Relaxed point defects in Zn2TeSe (R3m)

Each is one defect in a periodic cell, named by the atoms that it adds and removes. Nearby atoms may have rearranged, and its site needn't be the most stable one. Unless it was free, the lattice is the bulk crystal's, which may come from another functional.

Te in place of one Zn atom (Se12Te13Zn23, charge +1, atomic moments summing to 0.6 μB), relaxed in r2SCAN+rVV10:
48
Lattice="-8.3007 2.3962 -6.7714 -2.0752 -8.3867 -6.7714 -10.3758 1.1981 6.7714" pbc="T T T"
Zn -10.344 -6.014 -13.322
Zn -10.397 -3.621 -10.346
Te -12.518 -4.793 -9.471
Te -8.246 -4.776 -9.51
Zn -12.446 -4.785 -6.858
Zn -8.132 -4.772 -6.91
Zn -14.456 -1.198 -6.771
Zn -10.348 -1.207 -6.767
Zn -16.561 -4.803 -6.748
Se -10.259 -6.032 -6.57
Se -6.176 -6.002 -6.073
Se -16.525 -2.401 -6.054
Se -8.265 -2.429 -6.099
Se -14.483 -6 -6.025
Se -12.4 -2.422 -6.034
Se -10.379 1.167 -6.006
Te -10.956 -5.702 -3.883
Zn -8.181 -2.431 -3.694
Zn -14.629 -5.999 -3.593
Zn -6.284 -5.991 -3.646
Zn -16.516 -2.398 -3.631
Zn -4.132 -2.408 -3.606
Zn -12.481 -2.326 -3.601
Zn -10.417 1.179 -3.574
Zn -6.261 1.188 -3.603
Zn -14.573 1.271 -3.608
Te -8.337 -0.062 -2.705
Te -8.36 -7.137 -2.612
Te -14.484 -3.624 -2.616
Te -6.186 -3.622 -2.632
Te -2.079 -3.625 -2.625
Te -16.571 -0.022 -2.625
Te -4.228 -0.024 -2.622
Te -12.515 0.056 -2.609
Te -10.33 -3.35 -2.472
Zn -8.236 -0.116 -0.09
Zn -14.489 -3.589 0.02
Zn -16.567 -0.01 0
Zn -12.444 -0.002 0.021
Zn -4.121 -0.008 -0.001
Zn -10.321 -3.609 0.192
Se -14.502 -1.206 0.735
Se -6.186 -1.213 0.728
Se -16.559 2.37 0.738
Se -12.421 -4.792 0.753
Se -10.343 -1.175 0.755
Zn -10.347 -1.294 3.178
Te -10.629 1.03 4.359

Zn in place of one Se atom (Se11Te12Zn25, charge -2), loosely relaxed in r2SCAN+rVV10:
48
Lattice="-8.3007 2.3962 -6.7714 -2.0752 -8.3867 -6.7714 -10.3758 1.1981 6.7714" pbc="T T T"
Zn -10.422 -3.692 -10.373
Te -8.19 -4.739 -9.581
Te -12.446 -4.824 -9.221
Zn -16.624 -4.756 -6.967
Zn -8.149 -4.695 -6.903
Zn -10.341 -1.186 -6.76
Zn -8.302 2.394 -6.77
Zn -10.087 -5.862 -6.511
Zn -12.302 -4.831 -6.202
Se -16.541 -2.365 -6.198
Se -14.632 -5.975 -6.09
Se -6.086 -5.965 -6.058
Se -8.214 -2.287 -6.062
Se -12.438 -2.31 -6.044
Se -10.358 1.212 -6.012
Zn -10.954 -6.277 -4.343
Zn -16.523 -2.351 -3.777
Zn -14.65 -6.009 -3.651
Zn -6.203 -6.067 -3.581
Zn -12.378 -2.372 -3.603
Zn -4.158 -2.399 -3.633
Zn -8.353 -2.349 -3.587
Zn -6.334 1.189 -3.604
Zn -14.468 1.253 -3.605
Zn -10.327 1.223 -3.547
Te -8.5 -7.086 -2.846
Te -10.388 -3.807 -2.834
Te -14.508 -3.595 -2.705
Te -6.238 -3.604 -2.702
Te -16.588 0.017 -2.703
Te -2.127 -3.671 -2.639
Te -12.437 0.009 -2.617
Te -4.241 -0.007 -2.635
Te -8.329 0.006 -2.455
Zn -10.354 -3.638 -0.186
Zn -14.447 -3.604 -0.054
Zn -6.141 -3.549 -0.073
Zn -16.575 0.073 -0.053
Zn -12.443 0.012 0.01
Zn -4.131 0.03 0.018
Zn -8.283 0.125 0.576
Se -12.405 -4.806 0.697
Se -10.428 -1.303 0.681
Se -14.524 -1.195 0.687
Se -6.149 -1.236 0.725
Se -16.588 2.442 0.696
Zn -10.449 -1.3 3.12
Te -10.534 1.102 4.131

Zn in place of one Se atom (Se11Te12Zn25, charge -4), loosely relaxed in r2SCAN+rVV10:
48
Lattice="-8.3007 2.3962 -6.7714 -2.0752 -8.3867 -6.7714 -10.3758 1.1981 6.7714" pbc="T T T"
Zn -10.402 -3.684 -10.368
Te -12.536 -4.756 -9.358
Te -8.241 -4.757 -9.425
Zn -10.347 -5.98 -7.377
Zn -16.564 -4.796 -6.885
Zn -10.396 -1.211 -6.752
Zn -8.482 -4.89 -6.261
Zn -12.238 -4.997 -6.184
Se -6.141 -5.985 -6.134
Se -16.544 -2.362 -6.147
Se -8.254 -2.318 -6.128
Se -14.615 -6.025 -5.993
Se -12.447 -2.394 -6.035
Se -10.401 1.181 -6.017
Zn -10.292 -5.95 -4.873
Zn -6.269 -6.06 -3.688
Zn -16.6 -2.393 -3.726
Zn -8.379 -2.397 -3.68
Zn -12.345 -2.406 -3.582
Zn -4.164 -2.409 -3.607
Zn -6.322 1.219 -3.589
Zn -14.476 1.291 -3.589
Zn -14.494 -6.066 -3.544
Zn -10.321 1.232 -3.54
Te -8.45 -7.086 -2.71
Te -10.358 -3.777 -2.712
Te -14.514 -3.589 -2.686
Te -6.247 -3.61 -2.684
Te -16.585 0.01 -2.685
Te -2.096 -3.628 -2.633
Te -8.322 -0.09 -2.582
Te -12.445 -0.001 -2.609
Te -4.191 -0.005 -2.631
Zn -10.365 -3.563 -0.119
Zn -14.458 -3.631 -0.037
Zn -6.129 -3.54 -0.018
Zn -12.451 0 0.034
Zn -4.169 -0.008 0.023
Zn -16.595 0.077 -0.035
Zn -8.378 0.285 0.609
Se -12.409 -4.82 0.715
Se -14.55 -1.215 0.706
Se -6.22 -1.197 0.731
Se -16.605 2.447 0.719
Se -10.455 -1.262 0.773
Zn -10.42 -1.138 3.22
Te -10.253 1.264 4.101
Zn -10.432 1.167 6.683

Zn in place of one Se atom (Se11Te12Zn25, charge -3, atomic moments summing to 0.6 μB), loosely relaxed in r2SCAN+rVV10:
48
Lattice="-8.3007 2.3962 -6.7714 -2.0752 -8.3867 -6.7714 -10.3758 1.1981 6.7714" pbc="T T T"
Zn -10.382 -3.673 -10.379
Te -8.258 -4.773 -9.377
Te -12.467 -4.79 -9.306
Zn -10.347 -5.98 -7.241
Zn -16.62 -4.775 -6.911
Zn -10.383 -1.216 -6.76
Zn -8.417 -4.853 -6.296
Zn -12.297 -4.949 -6.172
Se -6.119 -5.991 -6.066
Se -16.577 -2.381 -6.12
Se -8.248 -2.297 -6.06
Se -10.388 1.188 -6.057
Se -14.645 -6.006 -6.048
Se -12.456 -2.374 -6.04
Zn -10.298 -5.956 -4.844
Zn -16.606 -2.399 -3.679
Zn -6.228 -6.058 -3.608
Zn -14.524 -6.049 -3.596
Zn -12.375 -2.385 -3.594
Zn -8.365 -2.356 -3.6
Zn -4.163 -2.403 -3.603
Zn -10.321 1.235 -3.596
Zn -6.296 1.228 -3.618
Zn -14.473 1.255 -3.593
Te -8.45 -7.096 -2.777
Te -10.369 -3.77 -2.772
Te -14.517 -3.594 -2.68
Te -6.245 -3.604 -2.661
Te -16.591 0.006 -2.677
Te -2.094 -3.629 -2.639
Te -12.427 0.01 -2.619
Te -4.191 0.002 -2.637
Te -8.312 -0.005 -2.536
Zn -10.377 -3.621 -0.134
Zn -14.467 -3.617 -0.033
Zn -6.161 -3.563 -0.005
Zn -12.45 0 0.022
Zn -4.166 0.004 0.016
Zn -16.59 0.062 -0.031
Zn -8.353 0.201 0.602
Se -12.42 -4.832 0.705
Se -10.45 -1.294 0.726
Se -14.543 -1.21 0.709
Se -6.202 -1.222 0.732
Se -16.618 2.446 0.696
Zn -10.417 -1.17 3.178
Te -10.279 1.253 4.032
Zn -10.422 1.175 6.644

Zn in place of one Te atom (Se12Te11Zn25, charge -2), loosely relaxed in r2SCAN+rVV10:
48
Lattice="-8.3007 2.3962 -6.7714 -2.0752 -8.3867 -6.7714 -10.3758 1.1981 6.7714" pbc="T T T"
Zn -10.356 -5.976 -13.498
Zn -7.788 -6.706 -10.496
Zn -9.698 -3.395 -10.491
Te -12.113 -4.699 -9.413
Zn -8.553 -4.945 -9.011
Zn -16.597 -4.859 -6.872
Zn -12.41 -4.813 -6.793
Zn -10.356 -1.187 -6.77
Zn -8.375 -4.841 -6.725
Se -16.66 -2.435 -6.241
Se -12.474 -2.392 -6.05
Se -14.509 -5.995 -6.038
Se -6.203 -6.02 -5.973
Se -8.313 -2.368 -5.979
Se -10.364 1.202 -5.983
Se -10.438 -6.027 -5.864
Zn -17.576 -2.958 -4.023
Zn -4.208 -2.422 -3.661
Zn -12.649 -2.415 -3.594
Zn -8.279 -2.18 -3.551
Zn -14.644 1.039 -3.6
Zn -6.021 -6.093 -3.546
Zn -14.478 -5.968 -3.548
Zn -10.269 1.254 -3.517
Zn -10.28 -5.94 -3.442
Te -14.847 -3.532 -2.772
Te -16.706 -0.309 -2.772
Te -8.205 -7.31 -2.707
Te -6.28 -3.633 -2.675
Te -10.432 -3.454 -2.711
Te -2.112 -3.517 -2.642
Te -4.101 -0.069 -2.636
Te -12.42 0.019 -2.648
Te -8.048 0.234 -2.644
Zn -14.59 -3.619 -0.152
Zn -16.655 -0.042 -0.151
Zn -10.43 -3.566 -0.104
Zn -6.218 -3.593 -0.048
Zn -12.455 -0.004 -0.004
Zn -8.304 0.047 -0.024
Zn -4.131 0.006 0.007
Se -12.496 -4.737 0.638
Se -16.578 2.331 0.635
Se -14.554 -1.214 0.666
Se -10.372 -1.188 0.728
Se -6.237 -1.222 0.715
Zn -10.331 -1.168 3.216
Te -10.322 1.227 4.193

Zn in place of one Te atom (Se12Te11Zn25, charge -1, atomic moments summing to 0.5 μB), loosely relaxed in r2SCAN+rVV10:
48
Lattice="-8.3007 2.3962 -6.7714 -2.0752 -8.3867 -6.7714 -10.3758 1.1981 6.7714" pbc="T T T"
Zn -7.984 -6.789 -10.555
Zn -9.899 -3.532 -10.525
Te -12.147 -4.743 -9.407
Zn -8.565 -4.955 -8.973
Zn -16.576 -4.828 -6.886
Zn -12.394 -4.815 -6.754
Zn -10.351 -1.204 -6.779
Zn -8.353 -4.802 -6.686
Se -16.648 -2.428 -6.204
Se -14.506 -5.985 -6.057
Se -12.466 -2.395 -6.059
Se -6.192 -6.006 -5.978
Se -8.294 -2.348 -5.964
Se -10.382 1.197 -6.035
Se -10.419 -6.013 -5.852
Zn -17.416 -2.906 -3.911
Zn -6.032 -6.055 -3.557
Zn -14.481 -5.963 -3.582
Zn -12.632 -2.413 -3.611
Zn -4.162 -2.407 -3.62
Zn -14.64 1.041 -3.612
Zn -10.323 1.23 -3.579
Zn -8.251 -2.191 -3.539
Zn -10.286 -5.938 -3.432
Te -8.202 -7.3 -2.713
Te -6.253 -3.616 -2.656
Te -2.062 -3.584 -2.659
Te -14.831 -3.547 -2.739
Te -10.415 -3.451 -2.706
Te -16.717 -0.313 -2.748
Te -12.437 0.008 -2.65
Te -4.139 0.003 -2.662
Te -8.098 0.259 -2.643
Zn -14.58 -3.596 -0.102
Zn -10.389 -3.553 -0.107
Zn -16.622 -0.061 -0.111
Zn -6.218 -3.593 -0.034
Zn -12.443 0.006 -0.007
Zn -4.152 0.023 -0.008
Zn -0.001 -0.005 -0.003
Zn -8.289 0.068 0.011
Se -12.458 -4.758 0.612
Se -16.575 2.355 0.593
Se -14.525 -1.207 0.698
Se -10.359 -1.179 0.71
Se -6.235 -1.216 0.712
Zn -10.323 -1.173 3.185
Te -10.34 1.217 4.159

One interstitial Zn atom (Se25Te25Zn51, charge +2), loosely relaxed in r2SCAN+rVV10:
101
Lattice="-10.3758 -5.9905 6.7714 0 11.981 6.7714 -10.3758 5.9905 -6.7714" pbc="T T T"
Zn -8.301 4.805 -3.608
Zn -10.362 8.377 -3.608
Zn -12.452 4.79 -3.515
Te -14.54 3.582 -2.657
Te -10.362 3.584 -2.659
Te -12.449 7.201 -2.658
Te -8.29 7.191 -2.654
Te -6.206 3.618 -2.64
Te -10.343 10.783 -2.639
Zn -16.582 0.014 -0.007
Zn -8.319 0.014 -0.005
Zn -20.632 0.066 0.045
Zn -18.653 3.601 -0.006
Zn -14.519 3.597 -0.015
Zn -10.384 3.597 -0.017
Zn -6.249 3.604 -0.005
Zn -12.45 7.177 -0.016
Zn -8.312 7.179 -0.024
Zn -14.521 10.755 -0.002
Zn -10.378 10.753 -0.004
Zn -4.269 0.069 0.056
Zn -12.449 14.238 0.067
Se -16.596 2.397 0.704
Se -12.451 2.4 0.696
Se -8.307 2.399 0.702
Se -4.157 2.424 0.728
Se -14.521 5.985 0.697
Se -10.38 5.985 0.695
Se -6.231 5.995 0.702
Se -12.45 9.573 0.703
Se -8.297 9.573 0.701
Se -10.352 13.153 0.729
Zn -14.523 -1.178 3.126
Zn -10.383 -1.179 3.125
Zn -16.597 2.398 3.139
Zn -12.45 2.4 3.132
Zn -8.304 2.398 3.137
Zn -2.073 5.758 3.064
Zn -18.655 5.981 3.128
Zn -14.523 5.99 3.132
Zn -10.377 5.989 3.131
Zn -6.239 5.986 3.129
Zn -4.209 9.548 3.113
Zn -16.59 9.569 3.127
Zn -12.451 9.58 3.138
Zn -8.311 9.573 3.129
Zn -6.421 13.295 3.063
Zn -6.228 -1.185 3.172
Zn -4.165 2.386 3.171
Zn -14.515 13.165 3.174
Zn -10.388 13.166 3.172
Te -12.452 -2.37 4.125
Te -8.323 -2.376 4.13
Te -14.52 1.203 4.112
Te -10.378 1.202 4.11
Te -6.238 1.203 4.122
Te -16.593 4.791 4.113
Te -12.449 4.793 4.102
Te -8.304 4.792 4.108
Te -4.176 4.792 4.133
Te -2.069 8.286 4.116
Te -18.656 8.37 4.127
Te -14.524 8.381 4.109
Te -10.377 8.382 4.108
Te -6.242 8.375 4.128
Te -16.594 11.949 4.131
Te -12.45 11.964 4.122
Te -8.309 11.954 4.132
Te -4.222 12.031 4.108
Zn -2.081 10.772 4.944
Zn -12.451 -2.396 6.746
Zn -14.544 1.197 6.734
Zn -10.358 1.195 6.73
Zn -6.214 1.189 6.75
Zn -16.61 4.774 6.734
Zn -12.453 4.791 6.718
Zn -8.29 4.775 6.728
Zn -18.673 8.382 6.748
Zn -14.518 8.403 6.728
Zn -10.383 8.402 6.727
Zn -6.227 8.383 6.75
Zn -12.451 11.993 6.749
Se -10.369 -3.568 7.495
Se -12.45 0.005 7.451
Se -8.295 0.001 7.471
Se -14.519 3.595 7.473
Se -10.382 3.595 7.466
Se -6.227 3.584 7.471
Se -16.593 7.182 7.45
Se -12.451 7.181 7.463
Se -8.309 7.181 7.451
Se -4.172 7.165 7.503
Se -18.648 10.771 7.494
Se -14.52 10.784 7.47
Se -10.382 10.784 7.469
Se -6.252 10.772 7.501
Se -2.074 10.781 7.467
Zn -8.107 7.3 9.835
Zn -10.307 3.551 9.873
Zn -12.45 7.273 9.868
Te -10.306 6.031 10.877

One Zn vacancy (Se25Te25Zn49, charge -2), relaxed in r2SCAN+rVV10:
99
Lattice="-10.3758 -5.9905 6.7714 0 11.981 6.7714 -10.3758 5.9905 -6.7714" pbc="T T T"
Zn -12.469 4.786 -3.715
Zn -8.276 4.784 -3.716
Zn -10.374 8.42 -3.716
Te -10.373 3.622 -2.674
Te -12.428 7.182 -2.673
Te -8.32 7.18 -2.674
Te -14.52 3.599 -2.648
Te -6.226 3.598 -2.644
Te -10.375 10.785 -2.644
Zn -10.375 3.594 -0.055
Zn -12.452 7.191 -0.054
Zn -8.298 7.191 -0.055
Zn -14.563 3.574 -0.021
Zn -6.182 3.57 -0.019
Zn -10.376 10.836 -0.019
Se -16.618 2.387 0.702
Se -12.451 2.395 0.703
Se -8.297 2.394 0.701
Se -4.125 2.383 0.7
Se -14.528 5.991 0.703
Se -10.375 5.992 0.707
Se -6.222 5.988 0.703
Se -12.452 9.59 0.702
Se -8.302 9.59 0.703
Se -10.376 13.212 0.699
Zn -16.616 2.388 3.131
Zn -12.451 2.391 3.142
Zn -8.299 2.392 3.141
Zn -4.13 2.387 3.128
Zn -14.531 5.994 3.142
Zn -10.376 5.991 3.143
Zn -6.22 5.993 3.142
Zn -12.455 9.59 3.141
Zn -8.296 9.59 3.141
Zn -10.375 13.207 3.127
Zn -14.501 -1.228 3.153
Zn -10.375 -1.227 3.167
Zn -6.245 -1.225 3.152
Zn -18.692 6.028 3.152
Zn -2.06 6.028 3.153
Zn -16.626 9.602 3.167
Zn -4.127 9.6 3.166
Zn -14.56 13.179 3.151
Zn -6.19 13.178 3.153
Te -12.444 -2.425 4.134
Te -8.304 -2.423 4.132
Te -14.532 1.193 4.106
Te -10.373 1.193 4.115
Te -6.217 1.196 4.105
Te -16.609 4.79 4.105
Te -12.453 4.791 4.117
Te -8.299 4.792 4.116
Te -4.143 4.789 4.104
Te -18.697 8.407 4.133
Te -14.529 8.39 4.114
Te -10.375 8.389 4.116
Te -6.222 8.389 4.115
Te -2.056 8.404 4.134
Te -16.625 11.993 4.131
Te -12.447 11.991 4.103
Te -8.302 11.991 4.104
Te -4.128 11.991 4.131
Zn -14.519 1.203 6.74
Zn -6.232 1.204 6.74
Zn -16.594 4.797 6.739
Zn -4.158 4.798 6.739
Zn -12.449 11.974 6.738
Zn -8.3 11.972 6.739
Zn -12.355 -2.399 6.798
Zn -8.388 -2.399 6.795
Zn -10.375 1.213 6.759
Zn -12.444 4.797 6.759
Zn -8.309 4.796 6.758
Zn -14.514 8.38 6.759
Zn -10.377 8.379 6.757
Zn -6.24 8.38 6.759
Zn -18.631 8.472 6.798
Zn -2.122 8.473 6.8
Zn -16.646 11.908 6.794
Zn -4.102 11.906 6.795
Se -10.373 -3.612 7.448
Se -18.689 10.796 7.448
Se -2.059 10.797 7.448
Se -12.455 0.027 7.482
Se -8.295 0.025 7.48
Se -14.527 3.594 7.482
Se -10.376 3.602 7.494
Se -6.225 3.595 7.483
Se -16.581 7.172 7.482
Se -12.445 7.185 7.493
Se -8.31 7.184 7.494
Se -4.172 7.174 7.48
Se -14.501 10.776 7.48
Se -10.376 10.783 7.483
Se -6.249 10.775 7.48
Zn -10.378 3.734 9.96
Zn -12.332 7.117 9.958
Zn -8.422 7.12 9.958
Te -10.374 5.991 11.132
